Relaxed point defects in S7Lu2O6Th2Zn6 (Amm2)

Each is one defect in a periodic cell, named by the atoms that it adds and removes. Nearby atoms may have rearranged, and its site needn't be the most stable one. Unless it was free, the lattice is the bulk crystal's, which may come from another functional.

One O vacancy (Lu12O35S42Th12Zn36), relaxed in r2SCAN:
137
Lattice="7.8068 3.8367 0 7.8068 -7.6735 0 -3.9034 1.9184 -27.3117" pbc="T T T"
O 3.904 -5.561 -27.277
O 0.001 -1.725 -27.3
O 3.903 -1.727 -27.304
O 7.807 -1.726 -27.301
O 0 2.111 -27.303
O 3.904 2.112 -27.307
Th 3.902 -3.622 -25.902
Th 7.803 -3.626 -25.907
Th 0.001 0.214 -25.907
Th 3.905 0.209 -25.907
Th 7.809 0.207 -25.903
Th 3.904 4.044 -25.91
O 1.968 -3.619 -24.506
O 5.83 -3.623 -24.509
O -0.004 -1.704 -24.492
O 3.901 -1.706 -24.49
O 7.786 -1.719 -24.493
O 1.954 0.24 -24.506
O 5.854 0.241 -24.503
O -1.982 0.274 -24.503
O 0.025 2.137 -24.495
O 3.907 2.125 -24.494
O 1.99 4.11 -24.503
Lu 1.952 -1.615 -23.42
Lu 5.843 -1.618 -23.419
Lu 9.713 -1.63 -23.388
Lu -1.906 2.21 -23.389
Lu 1.97 2.232 -23.422
Lu 5.85 2.23 -23.421
S 3.906 -4.199 -21.804
S 7.824 -4.14 -21.75
S -0.006 -0.313 -21.753
S 3.897 -0.356 -21.741
S 7.796 -0.31 -21.747
S 3.908 3.48 -21.743
Zn 3.901 -2.279 -20.36
Zn 11.713 -2.249 -20.363
Zn 7.811 -2.217 -20.34
Zn 0.006 1.614 -20.347
Zn 3.903 1.576 -20.343
Zn 7.796 1.615 -20.343
S 1.949 -2.196 -19.064
S 5.854 -2.196 -19.062
S 9.769 -2.188 -19.061
S -1.952 1.648 -19.067
S 1.951 1.643 -19.055
S 5.85 1.644 -19.05
Zn 5.857 -4.101 -17.72
Zn 9.761 -4.098 -17.722
Zn 1.951 -0.27 -17.721
Zn 5.853 -0.269 -17.719
Zn 9.76 -0.262 -17.718
Zn 5.853 3.577 -17.722
S 3.905 -4.041 -16.425
S 7.809 -4.042 -16.427
S -0.002 -0.206 -16.428
S 3.902 -0.207 -16.425
S 7.807 -0.208 -16.426
S 3.903 3.634 -16.425
Zn 3.903 -2.114 -15.082
Zn 7.807 -2.115 -15.083
Zn 11.711 -2.112 -15.083
Zn 0.001 1.722 -15.085
Zn 3.903 1.723 -15.086
Zn 7.805 1.722 -15.086
S 5.856 -5.892 -13.79
S 1.95 -2.056 -13.791
S 5.856 -2.056 -13.789
S 9.759 -2.056 -13.789
S 1.952 1.781 -13.791
S 5.855 1.781 -13.791
Zn 5.856 -3.965 -12.448
Zn 9.759 -3.965 -12.449
Zn 1.952 -0.128 -12.449
Zn 5.855 -0.127 -12.449
Zn 9.758 -0.127 -12.448
Zn 5.855 3.709 -12.45
S 3.904 -3.906 -11.155
S 7.807 -3.906 -11.154
S 11.711 -3.906 -11.155
S 0 -0.069 -11.155
S 3.903 -0.069 -11.155
S 7.807 -0.069 -11.154
Zn 7.807 -5.814 -9.813
Zn 3.904 -1.977 -9.813
Zn 7.807 -1.977 -9.813
Zn 11.711 -1.978 -9.813
Zn 3.904 1.859 -9.813
Zn 7.807 1.86 -9.813
S 5.856 -5.758 -8.52
S 1.952 -1.921 -8.52
S 5.855 -1.921 -8.521
S 9.759 -1.921 -8.521
S 1.952 1.915 -8.52
S 5.855 1.916 -8.52
Zn 5.855 -3.832 -7.183
Zn 9.758 -3.832 -7.183
Zn 1.952 0.005 -7.182
Zn 5.856 0.005 -7.183
Zn 9.759 0.005 -7.183
Zn 5.855 3.842 -7.182
S 3.904 -3.744 -5.872
S 7.807 -3.745 -5.872
S 11.71 -3.744 -5.872
S 0 0.093 -5.87
S 3.904 0.093 -5.872
S 7.807 0.094 -5.872
Lu 7.807 -5.621 -3.919
Lu 3.903 -1.783 -3.921
Lu 7.807 -1.784 -3.922
Lu 11.712 -1.785 -3.921
Lu 3.904 2.053 -3.92
Lu 7.807 2.053 -3.919
O 5.855 -5.609 -2.987
O 9.759 -5.609 -2.988
O 1.952 -1.771 -2.988
O 5.855 -1.771 -2.989
O 9.759 -1.772 -2.99
O 5.855 2.065 -2.988
O 3.904 -3.698 -2.754
O 7.807 -3.698 -2.754
O 11.712 -3.698 -2.752
O 3.902 0.139 -2.752
O 7.808 0.139 -2.755
O 0 0.139 -2.744
Th 5.854 -3.668 -1.442
Th 9.758 -3.668 -1.443
Th 13.661 -3.668 -1.437
Th 1.953 0.169 -1.438
Th 5.856 0.168 -1.444
Th 9.76 0.168 -1.443
O 5.852 -5.572 -0.058
O 9.763 -5.571 -0.058
O 1.955 -1.737 -0.058
O 5.852 -1.735 -0.053
O 9.762 -1.737 -0.054
O 5.851 2.099 -0.057
